Relaxed surfaces of CaY4Bi5 (I4/m)

Miller indices refer to the conventional cell with roughly a = 10.1 Å, c = 6.4 Å. A slab's termination, or an adsorbate's site, needn't be the most stable one. Unless it was free, the lattice is the bulk crystal's, which may come from another functional.

A (001) slab (15 Bi, 3 Ca and 12 Y atoms), relaxed in RPBE:
30
Lattice="10.1786 0 0 0 10.1786 0 0 0 21.7314" pbc="T T F"
Bi 5.089 5.089 7.391
Bi 7.045 1.029 7.545
Bi 1.029 3.134 7.545
Bi 9.149 7.045 7.545
Bi 3.134 9.149 7.545
Ca 0 0 7.666
Y 4.047 2.07 7.795
Y 8.109 4.047 7.795
Y 2.07 6.132 7.795
Y 6.132 8.109 7.795
Bi 0 0 10.866
Y 7.159 1.027 10.866
Bi 4.06 1.987 10.866
Y 1.027 3.02 10.866
Bi 8.192 4.06 10.866
Ca 5.089 5.089 10.866
Bi 1.987 6.119 10.866
Y 9.152 7.159 10.866
Bi 6.119 8.192 10.866
Y 3.02 9.152 10.866
Y 4.047 2.07 13.936
Y 8.109 4.047 13.936
Y 2.07 6.132 13.936
Y 6.132 8.109 13.936
Ca 0 0 14.066
Bi 7.045 1.029 14.187
Bi 1.029 3.134 14.187
Bi 9.149 7.045 14.187
Bi 3.134 9.149 14.187
Bi 5.089 5.089 14.341

A (001) slab with H added as an adsorbate (15 Bi, 3 Ca, 1 H and 12 Y atoms), relaxed in RPBE with the first 20 atoms held:
31
Lattice="10.1786 0 0 0 10.1786 0 0 0 21.7314" pbc="T T F"
Bi 5.089 5.089 6.141
Bi 7.045 1.029 6.295
Bi 1.029 3.134 6.295
Bi 9.149 7.045 6.295
Bi 3.134 9.149 6.295
Ca 0 0 6.416
Y 4.047 2.07 6.545
Y 8.109 4.047 6.545
Y 2.07 6.132 6.545
Y 6.132 8.109 6.545
Bi 0 0 9.616
Y 7.159 1.027 9.616
Bi 4.06 1.987 9.616
Y 1.027 3.02 9.616
Bi 8.192 4.06 9.616
Ca 5.089 5.089 9.616
Bi 1.987 6.119 9.616
Y 9.152 7.159 9.616
Bi 6.119 8.192 9.616
Y 3.02 9.152 9.616
Y 4.027 2.256 12.677
Y 8.113 4.02 12.68
Y 2.09 6.108 12.672
Y 6.275 8.039 12.679
Ca 10.146 0.008 12.793
Bi 6.966 1.009 12.942
Bi 1.002 3.131 12.963
Bi 9.204 7.008 12.956
Bi 3.33 9.256 12.973
Bi 5.117 5.14 13.115
H 1.666 8.319 13.414

A (001) slab with H added as an adsorbate (15 Bi, 3 Ca, 1 H and 12 Y atoms), relaxed in RPBE with the first 20 atoms held:
31
Lattice="10.1786 0 0 0 10.1786 0 0 0 21.7314" pbc="T T F"
Bi 5.089 5.089 6.141
Bi 7.045 1.029 6.295
Bi 1.029 3.134 6.295
Bi 9.149 7.045 6.295
Bi 3.134 9.149 6.295
Ca 0 0 6.416
Y 4.047 2.07 6.545
Y 8.109 4.047 6.545
Y 2.07 6.132 6.545
Y 6.132 8.109 6.545
Bi 0 0 9.616
Y 7.159 1.027 9.616
Bi 4.06 1.987 9.616
Y 1.027 3.02 9.616
Bi 8.192 4.06 9.616
Ca 5.089 5.089 9.616
Bi 1.987 6.119 9.616
Y 9.152 7.159 9.616
Bi 6.119 8.192 9.616
Y 3.02 9.152 9.616
Y 4.031 1.922 12.669
Y 8.261 4.028 12.669
Y 1.926 6.152 12.669
Y 6.155 8.257 12.669
Ca 0.004 0 12.807
Bi 7.075 1.083 12.968
Bi 1.086 3.107 12.968
Bi 9.1 7.072 12.969
Bi 3.111 9.097 12.969
Bi 5.093 5.09 13.073
H 5.093 5.09 14.88

A (001) slab with H added as an adsorbate (15 Bi, 3 Ca, 1 H and 12 Y atoms), relaxed in RPBE with the first 20 atoms held:
31
Lattice="10.1786 0 0 0 10.1786 0 0 0 21.7314" pbc="T T F"
Bi 5.089 5.089 6.141
Bi 7.045 1.029 6.295
Bi 1.029 3.134 6.295
Bi 9.149 7.045 6.295
Bi 3.134 9.149 6.295
Ca 0 0 6.416
Y 4.047 2.07 6.545
Y 8.109 4.047 6.545
Y 2.07 6.132 6.545
Y 6.132 8.109 6.545
Bi 0 0 9.616
Y 7.159 1.027 9.616
Bi 4.06 1.987 9.616
Y 1.027 3.02 9.616
Bi 8.192 4.06 9.616
Ca 5.089 5.089 9.616
Bi 1.987 6.119 9.616
Y 9.152 7.159 9.616
Bi 6.119 8.192 9.616
Y 3.02 9.152 9.616
Y 4.132 2.071 12.679
Y 8.086 4.029 12.669
Y 2.095 6.151 12.669
Y 6.052 8.108 12.679
Ca 0.001 10.177 12.812
Bi 7.078 0.994 12.962
Bi 1.049 3.1 12.967
Bi 9.133 7.076 12.966
Bi 3.105 9.186 12.961
Bi 5.09 5.09 13.086
H 0.005 5.084 13.235

A (001) slab with CO added as an adsorbate (15 Bi, 1 C, 3 Ca, 1 O and 12 Y atoms), relaxed in RPBE with the first 20 atoms held:
32
Lattice="10.1786 0 0 0 10.1786 0 0 0 21.7314" pbc="T T F"
Bi 5.089 5.089 6.141
Bi 7.045 1.029 6.295
Bi 1.029 3.134 6.295
Bi 9.149 7.045 6.295
Bi 3.134 9.149 6.295
Ca 0 0 6.416
Y 4.047 2.07 6.545
Y 8.109 4.047 6.545
Y 2.07 6.132 6.545
Y 6.132 8.109 6.545
Bi 0 0 9.616
Y 7.159 1.027 9.616
Bi 4.06 1.987 9.616
Y 1.027 3.02 9.616
Bi 8.192 4.06 9.616
Ca 5.089 5.089 9.616
Bi 1.987 6.119 9.616
Y 9.152 7.159 9.616
Bi 6.119 8.192 9.616
Y 3.02 9.152 9.616
Y 4.057 2.068 12.685
Y 8.106 4.051 12.746
Y 2.075 6.147 12.682
Y 6.132 8.117 12.685
Ca 0.008 0.012 12.824
Bi 7.048 1.023 12.937
Bi 1.056 3.138 12.928
Bi 9.154 7.065 12.939
Bi 3.135 9.155 12.935
Bi 5.083 5.099 13.079
C 8.627 4.246 15.223
O 8.859 4.348 16.342

A (001) slab with CO added as an adsorbate (15 Bi, 1 C, 3 Ca, 1 O and 12 Y atoms), relaxed in RPBE with the first 20 atoms held:
32
Lattice="10.1786 0 0 0 10.1786 0 0 0 21.7314" pbc="T T F"
Bi 5.089 5.089 6.141
Bi 7.045 1.029 6.295
Bi 1.029 3.134 6.295
Bi 9.149 7.045 6.295
Bi 3.134 9.149 6.295
Ca 0 0 6.416
Y 4.047 2.07 6.545
Y 8.109 4.047 6.545
Y 2.07 6.132 6.545
Y 6.132 8.109 6.545
Bi 0 0 9.616
Y 7.159 1.027 9.616
Bi 4.06 1.987 9.616
Y 1.027 3.02 9.616
Bi 8.192 4.06 9.616
Ca 5.089 5.089 9.616
Bi 1.987 6.119 9.616
Y 9.152 7.159 9.616
Bi 6.119 8.192 9.616
Y 3.02 9.152 9.616
Y 4.039 2.075 12.677
Y 8.102 4.04 12.676
Y 2.073 6.149 12.678
Y 6.146 8.107 12.678
Bi 7.031 1.034 12.933
Bi 1.032 3.154 12.932
Bi 9.147 7.029 12.928
Bi 3.153 9.15 12.934
Ca -0.001 10.174 12.866
Bi 5.087 5.093 13.077
C 0.172 0.498 15.484
O 0.264 0.759 16.592

A (310) slab with H added as an adsorbate (15 Bi, 3 Ca, 1 H and 12 Y atoms), relaxed in RPBE with the first 20 atoms held:
31
Lattice="6.4314 0 0 3.2157 16.0938 0 0 0 21.8595" pbc="T T F"
Bi 3.216 16.089 6.184
Bi 6.431 6.431 6.334
Bi 3.216 3.13 6.354
Bi 3.216 9.768 6.36
Bi 6.431 12.873 6.403
Ca 3.216 6.45 6.458
Y 6.431 3.215 6.591
Y 6.431 9.634 6.614
Y 3.216 12.926 6.635
Y 6.431 16.069 6.617
Y 3.216 3.214 9.64
Ca 0 0 9.68
Bi 3.216 0 9.68
Bi 6.431 3.277 9.651
Bi 3.216 6.434 9.674
Y 6.431 6.469 9.655
Y 3.216 9.624 9.705
Bi 6.431 9.66 9.686
Bi 3.216 12.817 9.709
Y 6.431 12.879 9.719
H 2.221 9.606 11.793
Y 3.213 0.014 12.739
Y 6.432 3.184 12.72
Y 3.228 6.32 12.748
Y 3.22 13.027 12.771
Ca 6.42 9.641 12.853
Bi 3.219 3.185 12.971
Bi 6.437 6.344 13.009
Bi 6.431 12.949 13.011
Bi 6.432 0.045 13.186
Bi 3.179 9.671 13.431

A (310) slab with H added as an adsorbate (15 Bi, 3 Ca, 1 H and 12 Y atoms), relaxed in RPBE with the first 20 atoms held:
31
Lattice="6.4314 0 0 3.2157 16.0938 0 0 0 21.8595" pbc="T T F"
Bi 3.216 16.089 6.184
Bi 6.431 6.431 6.334
Bi 3.216 3.13 6.354
Bi 3.216 9.768 6.36
Bi 6.431 12.873 6.403
Ca 3.216 6.45 6.458
Y 6.431 3.215 6.591
Y 6.431 9.634 6.614
Y 3.216 12.926 6.635
Y 6.431 16.069 6.617
Y 3.216 3.214 9.64
Ca 0 0 9.68
Bi 3.216 0 9.68
Bi 6.431 3.277 9.651
Bi 3.216 6.434 9.674
Y 6.431 6.469 9.655
Y 3.216 9.624 9.705
Bi 6.431 9.66 9.686
Bi 3.216 12.817 9.709
Y 6.431 12.879 9.719
Y 3.178 0.032 12.737
Y 6.437 3.197 12.718
Y 3.245 6.403 12.737
Y 3.101 13.094 12.768
Ca 6.774 9.584 12.877
Bi 3.218 3.221 12.962
Bi 6.459 6.336 13.003
Bi 3.593 9.824 13.049
Bi 6.338 12.916 13.009
Bi 6.39 0.076 13.204
H 2.366 8.44 13.683

A (310) slab with H added as an adsorbate (15 Bi, 3 Ca, 1 H and 12 Y atoms), relaxed in RPBE with the first 20 atoms held:
31
Lattice="6.4314 0 0 3.2157 16.0938 0 0 0 21.8595" pbc="T T F"
Bi 3.216 16.089 6.184
Bi 6.431 6.431 6.334
Bi 3.216 3.13 6.354
Bi 3.216 9.768 6.36
Bi 6.431 12.873 6.403
Ca 3.216 6.45 6.458
Y 6.431 3.215 6.591
Y 6.431 9.634 6.614
Y 3.216 12.926 6.635
Y 6.431 16.069 6.617
Y 3.216 3.214 9.64
Ca 0 0 9.68
Bi 3.216 0 9.68
Bi 6.431 3.277 9.651
Bi 3.216 6.434 9.674
Y 6.431 6.469 9.655
Y 3.216 9.624 9.705
Bi 6.431 9.66 9.686
Bi 3.216 12.817 9.709
Y 6.431 12.879 9.719
Y 2.821 0.141 12.704
Y 6.394 3.188 12.709
Y 3.228 6.456 12.745
Y 3.439 12.69 12.757
Ca 6.534 9.651 12.89
Bi 3.193 3.271 12.95
Bi 6.446 6.327 12.989
Bi 6.632 13.083 13.017
Bi 3.317 9.61 13.06
Bi 9.233 15.87 13.251
H 0.964 1.251 13.577

A (310) slab with H added as an adsorbate (15 Bi, 3 Ca, 1 H and 12 Y atoms), relaxed in RPBE with the first 20 atoms held:
31
Lattice="6.4314 0 0 3.2157 16.0938 0 0 0 21.8595" pbc="T T F"
Bi 3.216 16.089 6.184
Bi 6.431 6.431 6.334
Bi 3.216 3.13 6.354
Bi 3.216 9.768 6.36
Bi 6.431 12.873 6.403
Ca 3.216 6.45 6.458
Y 6.431 3.215 6.591
Y 6.431 9.634 6.614
Y 3.216 12.926 6.635
Y 6.431 16.069 6.617
Y 3.216 3.214 9.64
Ca 0 0 9.68
Bi 3.216 0 9.68
Bi 6.431 3.277 9.651
Bi 3.216 6.434 9.674
Y 6.431 6.469 9.655
Y 3.216 9.624 9.705
Bi 6.431 9.66 9.686
Bi 3.216 12.817 9.709
Y 6.431 12.879 9.719
Y 3.222 0.007 12.739
Y 6.391 3.174 12.718
Y 3.085 6.267 12.74
Y 3.233 12.955 12.764
Ca 6.762 9.706 12.877
Bi 3.172 3.162 12.983
Bi 6.325 6.383 13.005
Bi 6.451 12.961 13.012
Bi 3.58 9.513 13.056
Bi 6.433 0.016 13.17
H 2.344 10.907 13.65

A (310) slab (15 Bi, 3 Ca and 12 Y atoms), relaxed in RPBE with the first 20 atoms held:
30
Lattice="6.4314 0 0 3.2157 16.0938 0 0 0 21.8595" pbc="T T F"
Bi 3.216 16.089 6.184
Bi 6.431 6.431 6.334
Bi 3.216 3.13 6.354
Bi 3.216 9.768 6.36
Bi 6.431 12.873 6.403
Ca 3.216 6.45 6.458
Y 6.431 3.215 6.591
Y 6.431 9.634 6.614
Y 3.216 12.926 6.635
Y 6.431 16.069 6.617
Y 3.216 3.214 9.64
Ca 0 0 9.68
Bi 3.216 0 9.68
Bi 6.431 3.277 9.651
Bi 3.216 6.434 9.674
Y 6.431 6.469 9.655
Y 3.216 9.624 9.705
Bi 6.431 9.66 9.686
Bi 3.216 12.817 9.709
Y 6.431 12.879 9.719
Y 3.215 0.028 12.745
Y 6.429 3.168 12.724
Y 3.213 6.464 12.75
Y 3.215 12.877 12.772
Ca 6.434 9.644 12.9
Bi 3.213 3.224 12.954
Bi 6.428 6.323 12.987
Bi 3.217 9.663 13.026
Bi 6.431 12.97 13
Bi 6.431 0.006 13.156

A (310) slab with CO added as an adsorbate (15 Bi, 1 C, 3 Ca, 1 O and 12 Y atoms), relaxed in RPBE with the first 20 atoms held:
32
Lattice="6.4314 0 0 3.2157 16.0938 0 0 0 21.8595" pbc="T T F"
Bi 3.216 16.089 6.184
Bi 6.431 6.431 6.334
Bi 3.216 3.13 6.354
Bi 3.216 9.768 6.36
Bi 6.431 12.873 6.403
Ca 3.216 6.45 6.458
Y 6.431 3.215 6.591
Y 6.431 9.634 6.614
Y 3.216 12.926 6.635
Y 6.431 16.069 6.617
Y 3.216 3.214 9.64
Ca 0 0 9.68
Bi 3.216 0 9.68
Bi 6.431 3.277 9.651
Bi 3.216 6.434 9.674
Y 6.431 6.469 9.655
Y 3.216 9.624 9.705
Bi 6.431 9.66 9.686
Bi 3.216 12.817 9.709
Y 6.431 12.879 9.719
Y 3.216 0.024 12.744
Y 3.213 6.479 12.746
Y 6.43 3.166 12.788
Y 3.215 12.877 12.773
Ca 6.431 9.663 12.903
Bi 3.211 3.231 12.963
Bi 6.427 6.355 12.984
Bi 3.215 9.668 13.025
Bi 6.432 12.968 12.999
Bi 3.216 16.086 13.158
C 6.207 3.536 15.295
O 6.107 3.71 16.424
